Relaxed structures from a DFT study of one Ir atom on free-standing monolayer 1H-WS2 with two neighbouring S vacancies in the upper face

They can include metastable forms and reference structures, such as a clean host or a free molecule. Learned potentials proposed many of the starting structures, and made any amorphous part.

A slab (IrS52W27, net moment 3 μB), relaxed in r2SCAN+rVV10:
80
Lattice="14.2655 8.2362 0 -14.2655 8.2362 0 0 0 17" pbc="T T F"
S -0.801 1.413 6.789
S 2.371 1.427 6.935
S -2.397 4.139 6.933
S 0.805 4.133 6.948
S -10.273 6.865 6.946
S 11.873 6.873 6.905
S 10.299 9.64 6.942
S 0.775 15.098 6.902
S -5.553 4.137 6.998
S 3.97 4.134 7.024
S 7.132 4.137 7.034
S -7.124 6.885 7.01
S -3.967 6.888 7.009
S -0.794 6.897 6.992
S 2.383 6.872 7.02
S 5.548 6.875 7.034
S 8.712 6.879 7.007
S -8.724 9.639 7.015
S -5.55 9.635 7.03
S -2.381 9.634 7.019
S 0.795 9.623 7.017
S 3.964 9.616 7.025
S 7.134 9.62 7.013
S -3.957 12.376 7.021
S -0.782 12.36 6.985
S 2.37 12.359 6.983
S 5.555 12.356 7.003
W -2.302 2.284 8.432
W 0.687 2.274 8.444
W -11.908 7.798 8.445
W 13.465 7.889 8.384
W -3.955 5.037 8.55
W -0.8 5.026 8.512
W 10.338 7.818 8.519
W -2.337 13.313 8.548
W 0.788 13.304 8.536
W 3.953 13.285 8.542
W 3.929 2.299 8.566
W -7.132 5.049 8.567
W 2.364 5.026 8.569
W 5.544 5.046 8.597
W 8.729 5.061 8.583
W -8.729 7.796 8.555
W -5.546 7.795 8.583
W -2.377 7.793 8.571
W 0.79 7.786 8.573
W 3.959 7.789 8.593
W 7.145 7.798 8.584
W -7.141 10.542 8.593
W -0.789 10.547 8.576
W 2.376 10.545 8.576
W 5.554 10.537 8.58
W 8.739 10.543 8.553
W -3.957 10.55 8.589
S 2.199 1.333 10.055
S 0.723 4.043 10.073
S -5.533 4.129 10.123
S -2.33 4.051 10.064
S 3.935 4.112 10.145
S -0.796 6.84 10.113
S -10.37 6.886 10.071
S -7.148 6.879 10.131
S -3.952 6.858 10.131
S 2.361 6.854 10.142
S 8.77 6.908 10.123
S 12.007 6.984 10.057
S -8.755 9.614 10.135
S -2.369 9.626 10.142
S 0.792 9.621 10.139
S 3.961 9.631 10.147
S 7.163 9.634 10.137
S 10.42 9.639 10.06
S -3.926 12.406 10.131
S -0.765 12.417 10.12
S 2.358 12.415 10.115
S 5.538 12.38 10.125
S 7.141 4.14 10.155
S 5.555 6.883 10.154
S -5.546 9.627 10.151
Ir 0.692 15.377 10.211

A slab (IrS52W27, net moment 3 μB), relaxed in r2SCAN+rVV10:
80
Lattice="14.2655 8.2362 0 -14.2655 8.2362 0 0 0 17" pbc="T T F"
Ir -11.802 7.819 6.28
S -0.826 1.372 7.32
S -10.166 6.772 7.348
S 0.701 15.025 7.262
S 2.356 1.521 7.375
S 11.889 6.869 7.437
S -2.404 4.119 7.499
S 0.789 4.152 7.482
S 10.303 9.627 7.507
S -0.78 12.324 7.503
S 2.362 12.305 7.471
S 5.564 12.316 7.54
S -5.552 4.117 7.562
S 3.976 4.124 7.579
S 7.138 4.125 7.598
S -7.123 6.876 7.565
S -3.972 6.872 7.578
S -0.803 6.884 7.555
S 2.386 6.86 7.577
S 5.558 6.856 7.602
S 8.727 6.866 7.575
S -8.727 9.631 7.556
S -5.55 9.619 7.594
S -2.385 9.613 7.579
S 0.786 9.591 7.563
S 3.972 9.584 7.576
S 7.144 9.595 7.58
S -3.956 12.358 7.57
W 0.695 2.243 8.928
W -12.07 7.759 8.93
W -0.716 16.049 8.856
W -2.296 2.253 8.99
W 0.815 13.326 8.978
W 3.913 13.255 9.033
W 3.923 2.264 9.104
W -7.146 5.034 9.114
W -3.96 5.02 9.116
W -0.802 5.011 9.068
W 2.361 5.009 9.114
W -8.763 7.797 9.085
W -5.556 7.78 9.147
W -2.381 7.779 9.138
W 0.789 7.769 9.131
W 10.374 7.805 9.075
W -7.147 10.524 9.147
W -3.953 10.54 9.148
W -0.782 10.535 9.12
W 2.369 10.524 9.107
W 5.552 10.517 9.133
W 8.743 10.524 9.121
W -5.521 13.282 9.145
W -2.315 13.312 9.068
W 5.546 5.027 9.161
W 3.962 7.769 9.154
W 7.156 7.779 9.153
S 2.146 1.246 10.542
S -10.501 6.887 10.525
S -2.327 4.028 10.62
S 0.728 3.993 10.599
S 10.437 9.614 10.626
S 2.329 12.433 10.606
S -0.721 12.457 10.621
S -2.148 15.226 10.565
S -5.548 4.118 10.681
S 3.921 4.077 10.692
S -3.961 6.844 10.699
S -0.795 6.821 10.674
S 2.359 6.83 10.698
S -7.191 6.866 10.676
S 5.558 6.863 10.72
S 8.801 6.893 10.683
S -8.78 9.586 10.68
S -5.551 9.615 10.71
S -2.361 9.624 10.701
S 0.794 9.616 10.686
S 3.951 9.624 10.697
S 7.16 9.619 10.702
S -7.118 12.356 10.714
S -3.891 12.406 10.679
S 5.498 12.384 10.654

A slab (IrS52W27, net moment 3 μB), relaxed in r2SCAN+rVV10:
80
Lattice="14.2655 8.2362 0 -14.2655 8.2362 0 0 0 17" pbc="T T F"
Ir 13.356 7.712 6.246
S -0.775 1.493 7.266
S 11.697 6.754 7.34
S 0.905 15.055 7.265
S 2.412 1.393 7.491
S -2.399 4.12 7.517
S 0.832 4.116 7.529
S -10.286 6.9 7.529
S 10.293 9.625 7.499
S -0.784 12.338 7.5
S 2.368 12.335 7.517
S -5.556 4.125 7.585
S 3.976 4.113 7.624
S 7.121 4.112 7.635
S -7.133 6.877 7.611
S -3.971 6.872 7.605
S -0.791 6.872 7.578
S 2.388 6.857 7.611
S 5.542 6.854 7.634
S 8.679 6.857 7.587
S -8.716 9.624 7.624
S -5.559 9.609 7.634
S -2.385 9.609 7.601
S 0.794 9.599 7.585
S 3.966 9.598 7.605
S 7.129 9.603 7.6
S -3.988 12.324 7.587
S 5.556 12.352 7.578
W 13.55 7.823 8.848
W -2.303 2.222 8.986
W 0.741 2.199 8.991
W -11.991 7.779 8.991
W 0.773 13.368 8.986
W -3.953 5.016 9.136
W -0.784 4.994 9.088
W 10.347 7.803 9.059
W -0.781 10.548 9.13
W 2.367 10.542 9.136
W 8.744 10.523 9.13
W -2.335 13.297 9.059
W 3.932 13.297 9.088
W 3.927 2.268 9.162
W -7.139 5.036 9.155
W 2.37 5.009 9.159
W 5.542 5.027 9.202
W 8.729 5.04 9.165
W -8.743 7.785 9.159
W -5.55 7.774 9.186
W -2.371 7.774 9.159
W 0.791 7.773 9.156
W 3.957 7.779 9.186
W 7.139 7.783 9.177
W -7.142 10.523 9.202
W -3.956 10.528 9.177
W 5.546 10.533 9.159
S 12.112 6.993 10.518
S 2.177 1.257 10.627
S -2.319 4.005 10.622
S 0.736 3.985 10.635
S -10.446 6.881 10.635
S 10.439 9.598 10.625
S -0.734 12.479 10.625
S 2.309 12.463 10.622
S -5.532 4.105 10.706
S 3.926 4.087 10.744
S -3.943 6.835 10.724
S -0.789 6.81 10.693
S 2.357 6.843 10.732
S -7.161 6.856 10.731
S 8.795 6.895 10.694
S -8.763 9.593 10.744
S -2.347 9.625 10.719
S 0.789 9.63 10.706
S 3.947 9.64 10.724
S 7.161 9.628 10.719
S -3.897 12.406 10.694
S 5.503 12.385 10.693
S 7.15 4.129 10.755
S 5.552 6.873 10.753
S -5.538 9.609 10.753

A slab (IrS52W27, net moment 1 μB), relaxed in r2SCAN+rVV10:
80
Lattice="14.2655 8.2362 0 -14.2655 8.2362 0 0 0 17" pbc="T T F"
Ir 0.971 0.562 6.087
S -0.774 1.304 7.525
S 0.743 15.148 7.525
S -5.56 4.119 7.749
S -2.398 4.104 7.688
S 0.811 4.072 7.701
S -10.332 6.9 7.701
S -0.795 6.86 7.739
S 11.907 6.873 7.659
S -11.934 9.581 7.658
S 0.789 9.595 7.749
S 10.301 9.619 7.7
S -0.783 12.345 7.699
S 2.358 12.34 7.687
S 5.545 12.352 7.739
S 3.972 4.097 7.786
S 2.384 6.838 7.767
S -7.151 6.879 7.767
S -3.976 6.869 7.76
S 5.553 6.85 7.788
S 8.727 6.863 7.766
S -8.73 9.625 7.787
S -5.555 9.617 7.788
S -2.383 9.611 7.762
S 3.963 9.592 7.76
S 7.134 9.601 7.762
S -7.13 12.354 7.797
S -3.957 12.36 7.766
W 13.513 7.8 9.13
W -2.314 2.246 9.187
W 0.693 2.203 9.209
W -12.01 7.732 9.209
W 0.79 13.343 9.186
W -7.147 5.036 9.313
W -3.959 5.017 9.298
W -0.791 4.986 9.26
W 2.363 4.99 9.319
W -8.761 7.785 9.32
W -5.557 7.776 9.337
W -2.376 7.771 9.316
W 0.789 7.762 9.312
W 3.958 7.769 9.336
W 7.149 7.781 9.336
W 10.366 7.799 9.278
W -10.33 10.506 9.339
W -3.951 10.534 9.336
W -0.783 10.537 9.304
W 2.367 10.532 9.298
W 5.543 10.526 9.316
W 8.735 10.523 9.305
W -5.526 13.28 9.34
W -2.326 13.312 9.278
W 3.924 13.292 9.26
W 5.544 5.025 9.356
W -7.14 10.522 9.357
S 2.182 1.259 10.802
S -2.335 4.023 10.806
S 0.727 3.994 10.822
S -10.442 6.866 10.822
S 10.42 9.618 10.819
S -0.723 12.448 10.818
S 2.318 12.436 10.805
S -2.201 15.2 10.811
S -5.544 4.114 10.868
S 3.933 4.089 10.907
S -3.954 6.839 10.88
S -0.794 6.811 10.854
S 2.358 6.831 10.884
S -7.169 6.86 10.884
S 5.553 6.869 10.905
S 8.784 6.894 10.877
S -8.756 9.595 10.907
S -5.538 9.608 10.906
S -2.355 9.614 10.882
S 0.793 9.612 10.868
S 3.947 9.625 10.879
S 7.15 9.622 10.882
S -7.118 12.361 10.913
S -3.902 12.394 10.877
S 5.503 12.377 10.854

A slab (IrS52W27, net moment 3 μB), relaxed in r2SCAN+rVV10:
80
Lattice="14.2655 8.2362 0 -14.2655 8.2362 0 0 0 17" pbc="T T F"
S -1.16 1.985 5.892
Ir -0.391 0.9 7.497
S 0.739 15.215 7.612
S 2.488 1.455 7.769
S 0.859 4.179 7.806
S -10.289 6.887 7.803
S 2.319 12.38 7.843
S -2.349 4.022 7.856
S -5.529 4.084 7.907
S 4.014 4.138 7.934
S -3.953 6.832 7.918
S -7.122 6.855 7.912
S -0.786 6.872 7.885
S 2.408 6.88 7.921
S -8.685 9.628 7.925
S -2.385 9.6 7.939
S 0.789 9.608 7.908
S 3.973 9.614 7.919
S 7.166 9.589 7.936
S 10.382 9.554 7.889
S -0.82 12.341 7.894
S 5.554 12.346 7.886
S -2.413 15.02 7.914
S 8.723 6.838 7.971
S 5.568 6.862 7.965
S -5.545 9.591 7.962
S -7.12 12.349 7.983
S -3.987 12.319 7.968
W 0.788 2.321 9.243
W -11.984 7.827 9.229
W -2.177 2.135 9.339
W -0.765 4.986 9.391
W -8.745 7.778 9.445
W 2.364 10.555 9.448
W 3.913 13.303 9.387
W 0.719 13.402 9.356
W -0.839 15.821 9.435
W -7.131 5.019 9.46
W -3.926 4.973 9.452
W 2.396 5.029 9.466
W 5.555 5.033 9.534
W -5.542 7.741 9.496
W -2.365 7.75 9.477
W 0.799 7.772 9.467
W 3.969 7.795 9.502
W 7.151 7.778 9.524
W 10.346 7.755 9.502
W -10.3 10.523 9.464
W -7.131 10.504 9.529
W -3.96 10.495 9.527
W -0.783 10.526 9.481
W 5.558 10.535 9.474
W 8.783 10.499 9.471
W -2.385 13.237 9.512
W -5.539 13.253 9.549
S 2.18 1.294 10.89
S -2.274 3.949 10.933
S -10.483 6.909 10.898
S 2.292 12.479 10.94
S 0.764 4.023 10.955
S -5.517 4.093 11.021
S -7.172 6.838 11.029
S -3.934 6.793 11.036
S -0.778 6.795 11.004
S 2.37 6.855 11.043
S 0.811 9.615 11.029
S 7.172 9.636 11.049
S 10.498 9.611 10.986
S 3.952 9.658 11.037
S -0.719 12.425 11.013
S 5.496 12.394 10.995
S 3.935 4.092 11.062
S 5.546 6.882 11.085
S 8.748 6.875 11.09
S -8.76 9.57 11.052
S -5.546 9.557 11.082
S -2.346 9.578 11.059
S -7.136 12.335 11.104
S -3.949 12.322 11.1
S -2.313 15.097 11.108

A slab (IrS52W27, net moment 3 μB), relaxed in r2SCAN+rVV10:
80
Lattice="14.2655 8.2362 0 -14.2655 8.2362 0 0 0 17" pbc="T T F"
S -1.396 1.248 6.576
S -11.245 9.381 6.67
S 0.808 14.94 6.747
Ir 0.825 1.128 6.887
S -10.119 6.717 7.023
S -2.512 14.98 6.95
S 10.166 9.642 7.146
S -0.794 12.297 7.11
S 2.4 12.279 7.103
S 3.97 4.138 7.216
S -2.436 4.189 7.172
S 0.757 4.254 7.19
S 8.672 6.849 7.222
S -0.819 6.935 7.247
S -8.567 9.609 7.221
S 0.79 9.6 7.232
S -3.995 12.326 7.229
S 5.612 12.296 7.221
S -5.553 4.127 7.263
S -7.069 6.85 7.252
S -3.969 6.89 7.286
S 2.383 6.894 7.26
S 5.545 6.859 7.277
S -5.522 9.61 7.298
S -2.391 9.622 7.264
S 3.978 9.591 7.254
S 7.115 9.592 7.267
S -7.129 12.353 7.278
W 13.398 7.775 8.202
W -11.842 7.656 8.314
W 0.81 13.345 8.53
W -2.375 2.262 8.573
W 0.556 2.449 8.697
W -8.715 7.75 8.739
W 10.346 7.791 8.675
W -10.28 10.477 8.664
W 3.965 13.244 8.683
W -2.334 13.308 8.675
W -7.13 5.027 8.82
W -3.967 5.037 8.819
W 2.359 5.036 8.784
W 5.535 5.022 8.825
W 8.735 5.047 8.814
W -0.825 5.083 8.77
W -2.384 7.813 8.842
W 0.785 7.8 8.82
W 3.963 7.785 8.835
W 7.142 7.772 8.832
W -7.106 10.526 8.849
W -3.946 10.548 8.842
W 2.371 10.537 8.771
W 5.548 10.513 8.826
W 8.706 10.525 8.811
W -0.777 10.559 8.778
W -5.541 7.782 8.859
S -12.116 9.452 9.98
S 12.169 7.032 10.09
S -10.483 6.883 10.153
S -0.696 12.524 10.222
S 2.305 12.484 10.22
S -2.337 4.007 10.284
S 3.916 4.02 10.318
S 8.819 6.901 10.338
S -8.787 9.576 10.318
S 10.441 9.592 10.253
S -3.874 12.439 10.34
S 5.495 12.379 10.344
S -5.543 4.11 10.391
S 7.141 4.137 10.396
S 0.736 4.16 10.377
S -7.184 6.865 10.377
S -3.951 6.854 10.412
S -0.804 6.878 10.381
S 2.371 6.852 10.374
S 5.548 6.851 10.397
S -5.531 9.624 10.424
S 3.936 9.639 10.381
S 7.146 9.602 10.397
S -2.34 9.669 10.392
S 0.796 9.656 10.36

A slab (IrS52W27, net moment 3 μB), relaxed in r2SCAN+rVV10:
80
Lattice="14.2655 8.2362 0 -14.2655 8.2362 0 0 0 17" pbc="T T F"
S 0.652 4.717 6.685
S -11.443 9.184 6.67
S 0.747 15.041 6.93
S -0.884 1.311 6.981
S 4.005 4.125 6.978
S -2.415 15.063 7.028
Ir 1.652 2.784 7.147
S -2.444 4.117 7.087
S -10.237 6.745 7.081
S 5.555 6.886 7.132
S -0.865 6.997 7.143
S 2.398 7.041 7.063
S -8.557 9.541 7.061
S 10.244 9.599 7.085
S -7.102 12.342 7.133
S -0.792 12.342 7.124
S 2.357 12.331 7.116
S -5.564 4.105 7.176
S -7.096 6.827 7.169
S -3.977 6.874 7.188
S 8.709 6.854 7.152
S -5.509 9.597 7.193
S -2.389 9.642 7.198
S 3.967 9.645 7.175
S 7.123 9.603 7.174
S 0.773 9.66 7.167
S -3.963 12.344 7.17
S 5.573 12.32 7.17
W 2.316 5.147 8.473
W -11.953 7.679 8.496
W -10.243 10.382 8.475
W -0.798 15.979 8.48
W -2.391 2.23 8.584
W 5.534 5.018 8.639
W -0.829 5.071 8.598
W 0.787 13.348 8.609
W -7.134 5.016 8.746
W -3.972 5.018 8.721
W -8.71 7.754 8.678
W 0.787 7.819 8.696
W 3.96 7.796 8.705
W 7.132 7.769 8.721
W 10.341 7.786 8.666
W -7.125 10.511 8.71
W 2.361 10.546 8.731
W 5.551 10.518 8.749
W 8.72 10.506 8.725
W -0.791 10.558 8.746
W 3.949 13.238 8.689
W -5.545 13.269 8.72
W -2.35 13.299 8.687
W -5.55 7.767 8.759
W -2.405 7.812 8.756
W -3.957 10.544 8.764
W 0.416 2.021 8.867
S 3.844 4.033 10.029
S 0.739 4.077 10.107
S -12.007 9.431 10.119
S -2.324 4.04 10.187
S -0.793 6.837 10.243
S 2.361 6.816 10.213
S -10.422 6.862 10.174
S 12.048 6.961 10.194
S -8.78 9.6 10.214
S 10.394 9.587 10.239
S 2.317 12.444 10.246
S -0.741 12.472 10.25
S -5.539 4.094 10.3
S 7.085 4.123 10.251
S -3.964 6.837 10.317
S 5.526 6.812 10.25
S -7.17 6.857 10.3
S 8.759 6.874 10.263
S -5.563 9.617 10.311
S -2.37 9.642 10.33
S 0.788 9.62 10.3
S 3.947 9.609 10.296
S 7.144 9.584 10.302
S -3.937 12.407 10.29
S 5.521 12.358 10.299

A slab (IrS52W27, net moment 3 μB), relaxed in r2SCAN+rVV10:
80
Lattice="14.2655 8.2362 0 -14.2655 8.2362 0 0 0 17" pbc="T T F"
S 0.159 15.292 6.191
S -0.786 1.529 7.251
S 11.755 6.796 7.373
S 2.444 1.523 7.54
S -2.401 4.144 7.533
S -10.232 6.934 7.52
S 10.314 9.618 7.531
S -0.87 12.162 7.518
S 2.407 12.242 7.469
S -5.558 4.112 7.618
S 0.834 4.163 7.558
S -7.129 6.886 7.649
S -3.989 6.851 7.639
S -0.8 6.875 7.608
S 2.402 6.859 7.647
S 8.71 6.859 7.614
S -2.426 9.544 7.64
S 0.773 9.546 7.635
S 3.974 9.573 7.639
S 7.147 9.605 7.635
S -4.001 12.307 7.609
S 5.567 12.345 7.597
S 7.131 4.123 7.675
S 4.007 4.162 7.667
S 5.574 6.867 7.671
S -5.57 9.604 7.671
S -8.709 9.666 7.676
Ir 1.583 14.57 7.736
W -0.599 16.006 8.399
W -2.25 2.276 8.992
W 0.708 2.274 9.016
W -0.792 5.019 9.118
W 10.391 7.79 9.073
W -11.822 8.062 9.133
W 0.622 12.941 9.141
W -2.314 13.224 9.067
W 3.934 13.288 9.075
W 3.951 2.356 9.232
W -7.142 5.034 9.185
W -3.959 5.002 9.169
W 2.386 5.033 9.2
W 8.738 5.047 9.196
W 5.571 5.057 9.248
W -2.395 7.732 9.203
W 0.79 7.742 9.2
W -8.723 7.812 9.201
W -5.552 7.769 9.226
W 3.977 7.77 9.225
W 7.174 7.79 9.211
W -0.844 10.443 9.205
W -7.13 10.539 9.248
W -3.972 10.505 9.213
W 2.366 10.489 9.178
W 5.551 10.53 9.187
W 8.765 10.516 9.165
S -1.908 15.266 10.321
S 10.503 9.589 10.636
S -2.309 4.007 10.657
S 0.721 4.03 10.667
S -5.536 4.094 10.738
S -0.798 6.798 10.742
S -10.394 6.907 10.684
S 8.851 6.904 10.72
S -3.898 12.406 10.71
S 2.342 12.357 10.691
S 5.488 12.391 10.71
S 2.175 1.458 10.779
S 7.173 4.147 10.799
S 3.957 4.157 10.806
S -3.965 6.802 10.768
S 2.372 6.843 10.778
S -7.158 6.857 10.768
S 5.59 6.896 10.796
S -2.41 9.548 10.781
S -8.741 9.622 10.794
S -5.542 9.604 10.798
S 0.788 9.57 10.756
S 3.961 9.619 10.759
S 7.177 9.633 10.751
S -0.899 12.313 10.809

A slab (IrS52W27, net moment 3 μB), relaxed in r2SCAN+rVV10:
80
Lattice="14.2655 8.2362 0 -14.2655 8.2362 0 0 0 17" pbc="T T F"
S -0.829 1.688 6.668
S 2.365 1.422 7.033
S 0.826 4.198 7.031
S -2.46 4.283 6.963
S -10.19 6.785 6.999
S 10.207 9.635 6.996
S -2.515 14.99 6.991
S -5.584 4.144 7.097
S 8.639 6.833 7.129
S -7.105 6.883 7.131
S -3.99 6.939 7.135
S -0.798 6.939 7.115
S 7.099 9.585 7.142
S 2.375 12.323 7.122
S 5.553 12.317 7.135
S 3.971 4.087 7.191
S 7.111 4.12 7.215
S 5.522 6.835 7.203
S 2.387 6.862 7.175
S -8.74 9.647 7.172
S -5.571 9.648 7.197
S -2.395 9.637 7.185
S 0.8 9.606 7.181
S 3.957 9.579 7.177
S -3.976 12.342 7.186
S -0.783 12.312 7.159
S 0.634 15.174 7.374
Ir 12.972 8.324 8.207
W -2.353 2.434 8.415
W 0.638 2.319 8.463
W -11.73 7.792 8.496
W -3.987 5.072 8.647
W -0.821 5.051 8.594
W 10.269 7.777 8.592
W 8.711 10.547 8.645
W 3.878 2.239 8.712
W -7.135 5.041 8.684
W 2.352 5.005 8.707
W -8.708 7.771 8.673
W -5.559 7.799 8.73
W -2.391 7.793 8.714
W 0.789 7.771 8.723
W 7.125 7.774 8.734
W -0.786 10.513 8.748
W 2.391 10.516 8.734
W 5.547 10.506 8.721
W -2.331 13.215 8.709
W 0.805 13.201 8.722
W 3.958 13.257 8.664
W 5.523 5.016 8.779
W 8.716 5.051 8.751
W 3.951 7.765 8.76
W -7.162 10.53 8.77
W -3.977 10.539 8.764
W 0.358 15.631 9.751
S -2.361 4.08 10.134
S 12.084 7.024 10.07
S 10.428 9.658 10.095
S 0.675 4.013 10.151
S -5.539 4.12 10.227
S -0.809 6.817 10.241
S -10.332 6.866 10.19
S 5.543 12.364 10.246
S 1.887 1.13 10.261
S 3.887 4.05 10.299
S 7.128 4.126 10.332
S 2.345 6.819 10.298
S -7.151 6.858 10.266
S -3.969 6.854 10.267
S 5.544 6.862 10.324
S 8.773 6.916 10.268
S -8.793 9.571 10.281
S -5.567 9.611 10.322
S -2.381 9.601 10.309
S 0.806 9.59 10.3
S 3.97 9.609 10.31
S 7.174 9.629 10.267
S -3.938 12.395 10.311
S -0.766 12.357 10.321
S 2.394 12.385 10.293

A slab (IrS52W27, net moment 3 μB), relaxed in r2SCAN+rVV10:
80
Lattice="14.2655 8.2362 0 -14.2655 8.2362 0 0 0 17" pbc="T T F"
S -0.956 2.01 6.569
S 1.254 14.657 6.568
S 2.459 1.431 6.889
Ir 0.245 0.153 6.97
S 0.831 4.359 7.021
S -10.085 6.794 7.021
S 3.981 4.148 7.21
S -2.478 4.257 7.152
S 11.824 6.838 7.229
S -0.815 6.973 7.225
S -8.693 9.627 7.21
S 10.266 9.622 7.198
S 2.438 12.215 7.152
S -0.81 12.334 7.198
S 5.621 12.298 7.226
S -5.548 4.122 7.27
S 7.129 4.127 7.295
S -7.076 6.864 7.259
S -3.979 6.918 7.285
S 2.397 6.93 7.259
S 5.548 6.866 7.302
S 8.694 6.858 7.295
S -5.556 9.625 7.302
S -2.397 9.645 7.291
S 0.786 9.623 7.27
S 3.992 9.585 7.285
S 7.144 9.591 7.291
S -3.99 12.353 7.294
W 0.663 2.459 8.352
W -11.815 7.598 8.351
W -2.312 2.346 8.576
W 0.866 13.315 8.576
W 3.886 2.255 8.679
W 2.354 5.045 8.748
W -0.803 5.076 8.689
W 13.354 7.722 8.743
W -8.729 7.77 8.748
W 3.984 13.256 8.689
W -7.125 5.035 8.824
W 5.521 5.021 8.84
W -3.975 5.066 8.821
W -2.383 7.815 8.844
W 0.788 7.801 8.823
W 10.318 7.792 8.814
W -7.167 10.525 8.84
W 2.39 10.515 8.82
W 5.566 10.519 8.844
W 8.742 10.528 8.827
W -0.787 10.56 8.827
W -2.369 13.294 8.814
W 8.708 5.039 8.867
W -5.554 7.796 8.861
W 3.965 7.782 8.861
W 7.13 7.778 8.867
W -3.975 10.54 8.867
S 2.031 1.185 9.923
S 0.715 3.995 10.186
S -10.458 6.876 10.187
S 3.87 4.027 10.317
S -2.302 4.051 10.259
S -8.853 9.592 10.317
S 10.477 9.662 10.294
S -0.67 12.497 10.293
S 2.347 12.47 10.259
S -5.537 4.122 10.396
S 7.098 4.11 10.415
S -0.792 6.831 10.354
S 2.351 6.827 10.378
S 5.532 6.842 10.425
S -7.188 6.876 10.379
S -3.954 6.872 10.416
S 8.74 6.891 10.411
S 11.891 6.877 10.432
S -5.584 9.623 10.425
S -2.361 9.648 10.416
S 0.792 9.634 10.395
S 3.964 9.629 10.416
S 7.164 9.621 10.416
S -3.938 12.377 10.411
S 5.51 12.389 10.354

A slab (IrS52W27, net moment 3 μB), relaxed in r2SCAN+rVV10:
80
Lattice="14.2655 8.2362 0 -14.2655 8.2362 0 0 0 17" pbc="T T F"
Ir 0.875 2.339 6.28
S -0.898 1.326 7.262
S 0.788 4.28 7.347
S 0.78 15.067 7.321
S -11.765 9.514 7.375
S -2.368 15.094 7.436
S -2.423 4.125 7.471
S -10.27 6.84 7.481
S -0.813 6.892 7.54
S 10.288 9.631 7.503
S -0.772 12.342 7.507
S 2.37 12.327 7.499
S -5.562 4.118 7.562
S 3.982 4.095 7.556
S -7.127 6.868 7.577
S -3.975 6.88 7.575
S 2.398 6.861 7.565
S 5.56 6.853 7.594
S 8.729 6.863 7.57
S -8.701 9.613 7.579
S -5.544 9.618 7.602
S -2.378 9.622 7.579
S 0.794 9.602 7.562
S 3.97 9.593 7.577
S 7.137 9.597 7.578
S 5.565 12.331 7.555
S -7.119 12.351 7.598
S -3.951 12.357 7.575
W 0.69 2.135 8.93
W -11.97 7.713 8.928
W 13.544 7.824 8.856
W -2.312 2.275 8.977
W -0.824 4.994 9.033
W 0.808 13.354 8.99
W -7.138 5.032 9.131
W -3.962 5.023 9.106
W 2.376 4.981 9.085
W 5.545 5.017 9.147
W -8.743 7.772 9.114
W -2.376 7.782 9.133
W 0.792 7.763 9.114
W 3.964 7.768 9.147
W 7.156 7.776 9.147
W 10.375 7.808 9.068
W -10.338 10.498 9.104
W -0.775 10.542 9.121
W 2.372 10.529 9.116
W 5.552 10.517 9.138
W 8.738 10.523 9.12
W -5.519 13.282 9.145
W -2.314 13.314 9.075
W 3.944 13.269 9.068
W -5.551 7.779 9.154
W -7.134 10.522 9.161
W -3.946 10.54 9.153
S 0.719 3.93 10.525
S -12.107 9.468 10.542
S -2.329 4.033 10.605
S -10.439 6.866 10.599
S 12.116 6.995 10.565
S 10.433 9.616 10.62
S 2.33 12.439 10.62
S -0.716 12.463 10.626
S -5.536 4.112 10.686
S 3.917 4.072 10.68
S 7.146 4.126 10.713
S -3.95 6.842 10.696
S -0.787 6.801 10.654
S 2.356 6.808 10.676
S -7.166 6.861 10.698
S 5.556 6.853 10.71
S 8.803 6.896 10.679
S -8.769 9.589 10.692
S -5.538 9.614 10.72
S -2.35 9.623 10.701
S 0.797 9.605 10.681
S 3.951 9.616 10.699
S 7.159 9.612 10.7
S -3.891 12.408 10.683
S 5.514 12.369 10.674

A slab (IrS52W27, net moment 3 μB), relaxed in r2SCAN+rVV10:
80
Lattice="14.2655 8.2362 0 -14.2655 8.2362 0 0 0 17" pbc="T T F"
S 0.812 15.119 5.73
S -0.83 1.434 7.83
Ir 0.824 15.017 7.835
S 2.412 1.445 7.997
S -2.404 4.138 8.029
S 0.815 4.127 8.034
S -10.266 6.891 8.022
S 11.877 6.87 7.962
S 10.296 9.629 8.036
S -0.812 12.259 8.015
S 2.387 12.266 8.019
S -5.552 4.117 8.101
S 3.987 4.122 8.137
S 2.395 6.844 8.13
S 5.564 6.847 8.15
S -7.123 6.874 8.116
S -3.973 6.867 8.119
S -0.791 6.871 8.097
S 8.723 6.861 8.11
S -8.712 9.63 8.136
S -5.552 9.613 8.144
S -2.39 9.585 8.119
S 0.797 9.568 8.115
S 3.981 9.567 8.12
S 7.143 9.594 8.117
S -3.968 12.341 8.1
S 5.569 12.331 8.084
S -7.126 12.352 8.15
W 13.518 7.887 9.33
W 0.687 2.24 9.502
W -2.306 2.279 9.516
W -11.907 7.852 9.468
W 0.769 13.175 9.501
W -0.791 5.002 9.609
W 10.371 7.801 9.605
W -2.32 13.29 9.582
W 3.94 13.27 9.584
W 3.932 2.289 9.679
W -7.135 5.033 9.663
W -3.959 5.017 9.656
W 2.372 5.001 9.674
W 5.558 5.026 9.717
W -8.729 7.778 9.665
W -5.548 7.774 9.696
W -2.377 7.761 9.681
W 0.796 7.752 9.68
W 3.973 7.759 9.704
W 7.162 7.778 9.694
W -7.133 10.525 9.712
W -3.949 10.526 9.69
W -0.795 10.501 9.668
W 2.39 10.498 9.664
W 5.556 10.513 9.673
W 8.744 10.523 9.656
W -5.518 13.279 9.686
S 2.179 1.291 11.14
S -10.433 6.877 11.129
S -2.118 15.236 11.072
S -2.325 4.031 11.158
S 0.725 3.99 11.158
S -5.54 4.108 11.225
S -3.954 6.832 11.244
S -0.791 6.805 11.22
S -7.156 6.853 11.241
S 8.81 6.893 11.222
S -8.757 9.593 11.25
S -2.367 9.598 11.247
S 0.798 9.597 11.233
S 3.97 9.609 11.248
S 7.166 9.619 11.239
S 10.443 9.614 11.153
S -3.883 12.404 11.211
S -0.757 12.411 11.178
S 2.341 12.407 11.155
S 5.507 12.377 11.196
S 3.938 4.095 11.261
S 2.367 6.824 11.252
S 5.573 6.864 11.27
S -5.535 9.609 11.264
S -7.101 12.362 11.269
